Relaxed crystal structures

Ti3SiO8 (P-43m), relaxed in r2SCAN:
{"group": "P-43m", "cell": {"a": 4.767}, "sites": [["Ti", "3c", 0, 0.5, 0.5], ["Si", "1a", 0, 0, 0], ["O", "4e", 0.2006, 0.2006, 0.2006], ["O", "4e", 0.6954, 0.6954, 0.6954]]}

Zr3SiO8 (P-43m), relaxed in r2SCAN:
{"group": "P-43m", "cell": {"a": 5.029}, "sites": [["Zr", "3c", 0, 0.5, 0.5], ["Si", "1a", 0, 0, 0], ["O", "4e", 0.1918, 0.1918, 0.1918], ["O", "4e", 0.6949, 0.6949, 0.6949]]}

Zr3TiO8 (P-43m), relaxed in r2SCAN:
{"group": "P-43m", "cell": {"a": 5.078}, "sites": [["Zr", "3c", 0, 0.5, 0.5], ["Ti", "1a", 0, 0, 0], ["O", "4e", 0.211, 0.211, 0.211], ["O", "4e", 0.7063, 0.7063, 0.7063]]}
